Relaxed surfaces of MnTcO5 (I-4)

Miller indices refer to the conventional cell with roughly a = 9.4 Å, c = 8.6 Å. A slab's termination, or an adsorbate's site, needn't be the most stable one. Unless it was free, the lattice is the bulk crystal's, which may come from another functional.

A (101) slab (8 Mn, 40 O and 8 Tc atoms, net moment 32 μB), relaxed in r2SCAN with the first 23 atoms held:
56
Lattice="7.8197 0 0 -2.1372 7.522 0 0 0 28.1814" pbc="T T F"
O 4.249 7.087 11.61
O 6.011 4.265 11.976
O -0.437 1.848 12.114
O -0.725 7.156 12.342
Tc 0.923 6.536 12.363
Mn 5.772 0.943 12.835
O 0.967 4.954 12.891
O 4.134 0 13.353
O 2.275 2.357 13.397
Tc 5.356 4.195 13.61
O 3.822 4.851 13.63
O 5.258 2.471 13.964
O 6.642 0.188 14.424
O -1.417 4.987 14.785
Tc 1.835 2.187 14.997
O 0.219 2.844 15.241
O 1.961 0.51 15.518
O 1.218 5.47 15.879
O 2.871 3.203 15.999
Tc 4.03 7.444 16.099
Mn -0.337 4.388 16.311
O 4.535 0.535 16.362
O 3.918 5.732 16.499
O 5.794 5.668 7.188
O 2.34 3.246 8.288
Tc 5.251 5.514 8.758
O 3.645 6.218 8.908
O 5.345 3.844 9.264
O 6.817 1.197 9.697
O -1.548 6.462 9.819
Tc 1.809 3.13 9.88
Mn 5.227 0.158 10.108
O 0.196 3.813 10.051
O 1.668 1.422 10.34
Mn 6.389 2.866 10.698
O 1.55 6.671 10.716
O 2.893 3.927 10.888
Mn 0.127 0.456 11.011
O 4.909 1.644 11.321
O 5.902 3.407 16.942
Mn 0.744 7.026 16.916
O 7.206 0.67 17.171
Mn 2.402 4.692 17.168
O -0.759 5.97 17.297
O 0.685 3.838 17.776
O 2.4 0.937 18.148
O 1.658 6.13 18.284
Tc 5.242 3.293 18.572
O 3.599 3.931 18.551
Mn 0.113 5.193 19.038
O 5.281 1.704 19.069
O 6.338 4.244 19.583
Tc 1.891 0.843 19.84
O 0.364 1.512 20.028
O -0.259 6.649 20.261
O 2.964 1.678 20.825

A (001) slab (12 Mn, 60 O and 12 Tc atoms, net moment 48 μB), relaxed in r2SCAN with the first 28 atoms held:
84
Lattice="9.4272 0 0 0 9.4272 0 0 0 24.9563" pbc="T T F"
O 1.589 0.559 11.308
O 7.838 8.868 11.308
O 4.286 1.553 11.533
O 0.178 3.252 11.48
Mn 5.196 3.298 11.514
Mn 4.231 6.129 11.514
O 9.249 6.175 11.48
O 5.141 7.874 11.533
O 6.936 2.401 11.606
O 3.503 4.329 11.574
O 5.925 5.099 11.574
O 2.492 7.027 11.606
Tc 2.852 1.058 12.43
Tc 6.576 8.369 12.43
Tc 8.369 2.852 12.526
Tc 1.058 6.576 12.526
O 2.401 2.492 13.35
O 7.027 6.936 13.35
O 5.099 3.503 13.383
Mn 3.298 4.231 13.442
O 7.874 4.286 13.423
O 1.553 5.141 13.423
Mn 6.129 5.196 13.442
O 4.329 5.925 13.383
O 6.175 0.178 13.476
O 3.252 9.249 13.476
O 8.868 1.589 13.648
O 0.559 7.838 13.648
O 0.487 3.113 7.24
O 8.94 6.315 7.24
O 3.162 4.032 7.319
O 6.265 5.395 7.319
O 4.58 1.422 7.365
Mn 8.948 1.427 7.395
O 7.229 2.293 7.417
O 2.198 7.134 7.417
Mn 0.48 8 7.395
O 4.847 8.005 7.365
O 1.189 0.389 7.524
O 8.238 9.038 7.524
Tc 1.844 3.599 8.264
Tc 7.583 5.829 8.264
Tc 5.813 1.862 8.399
Tc 3.614 7.565 8.399
O 7.997 4.521 9.23
O 1.43 4.906 9.23
O 6.327 0.446 9.315
O 2.221 2.199 9.268
O 7.206 7.228 9.268
O 3.1 8.981 9.315
Mn 1.344 0.446 9.391
Mn 8.083 8.981 9.391
O 9.017 1.16 9.473
O 5.303 3.099 9.542
O 4.125 6.328 9.542
O 0.41 8.267 9.473
O 3.099 4.125 15.415
O 6.328 5.303 15.415
O 1.16 0.41 15.483
O 8.267 9.017 15.483
Mn 8.981 1.344 15.565
O 0.446 3.1 15.642
O 8.981 6.327 15.642
Mn 0.446 8.083 15.565
O 4.521 1.43 15.726
O 7.228 2.221 15.688
O 2.199 7.206 15.688
O 4.906 7.997 15.726
Tc 1.862 3.614 16.558
Tc 7.565 5.813 16.558
Tc 5.829 1.844 16.692
Tc 3.599 7.583 16.692
O 9.038 1.189 17.432
O 0.389 8.238 17.432
O 2.293 2.198 17.54
O 7.134 7.229 17.54
Mn 1.427 0.48 17.561
O 5.395 3.162 17.637
O 8.005 4.58 17.591
O 1.422 4.847 17.591
O 4.032 6.265 17.637
Mn 8 8.948 17.561
O 6.315 0.487 17.716
O 3.113 8.94 17.716

A (112) slab (12 Mn, 60 O and 12 Tc atoms, net moment 48 μB), relaxed in r2SCAN with the first 40 atoms held:
84
Lattice="7.8197 0 0 0 13.3321 0 0 0 28.2974" pbc="T T F"
O 1.961 8.185 11.525
Tc 7.493 3.901 11.612
O 0.704 12.203 11.984
O 4.412 2.174 12.274
O 0.72 5.147 12.286
Tc 6.167 7.934 12.312
O 4.535 8.599 12.261
Mn 0.089 0.66 12.432
O 3.55 12.604 12.601
O 7.395 2.537 12.724
O 7.218 9.091 12.896
Tc 5.198 12.064 12.907
O 3.356 6.082 13.032
Mn 2.925 8.008 13.226
O 6.271 0.064 13.328
O 6.056 6.602 13.46
O 2.465 9.873 13.616
O 2.356 3.459 13.684
Tc 3.973 2.765 13.771
Mn 1.8 5.324 13.916
O 5.241 10.907 14.108
O 0.96 0.728 14.19
O 5.008 4.129 14.188
O 1.431 7.25 14.212
Mn 4.515 6.006 14.513
O 0.277 11.158 14.81
O 0.21 4.733 14.914
O 3.837 7.795 14.859
O 4.099 1.519 15.01
Tc 1.81 10.567 15.097
O 2.841 5.537 15.469
O 6.672 1.933 15.746
Tc 0.484 1.268 15.797
O 6.549 8.84 15.759
O 2.857 11.813 15.771
Mn 2.226 7.326 15.917
O 5.687 5.938 16.086
O 1.713 9.203 16.209
O 1.535 2.425 16.381
Tc 7.335 5.398 16.392
O 3.693 13.21 7.193
O 5.042 1.904 8.426
Tc 3.694 0.905 8.519
O 2.204 1.851 8.569
O 2.287 8.854 8.817
O 1.157 12.797 9.543
Mn 0.697 1.364 9.709
O 3.782 13.3 10.012
O 0.297 3.207 10.105
O 0.159 10.111 10.111
Tc 1.776 9.433 10.295
Mn 7.375 11.982 10.376
O 7.068 0.608 10.744
O 2.76 10.817 10.724
O 6.668 7.395 10.795
Mn 2.258 12.707 11.092
O 5.956 4.472 11.313
O 5.814 11.407 11.392
O 1.709 1.089 11.54
O 5.477 12.82 16.464
Mn 5.03 1.287 16.715
O 0.626 6.69 16.848
O 0.429 13.281 16.95
O 4.503 3.138 17.121
O 4.497 10.218 17.137
Tc 6.097 9.46 17.252
Mn 3.972 12.062 17.37
O 3.52 0.543 17.531
O 7.364 4.22 17.568
O 7.204 10.729 17.757
Mn 6.761 12.656 18.063
O 5.915 1.189 18.333
O 6.058 8.215 18.383
O 2.401 11.465 18.414
O 2.47 4.515 18.52
Tc 3.996 3.833 18.663
O 4.98 12.23 18.933
O 5.063 5.032 19.149
Mn 4.431 0.668 19.44
O 0.162 12.675 19.68
O 3.983 2.512 19.837
Tc 1.781 12.066 19.945
O 2.903 0.016 20.431
O 1.799 10.837 21.077
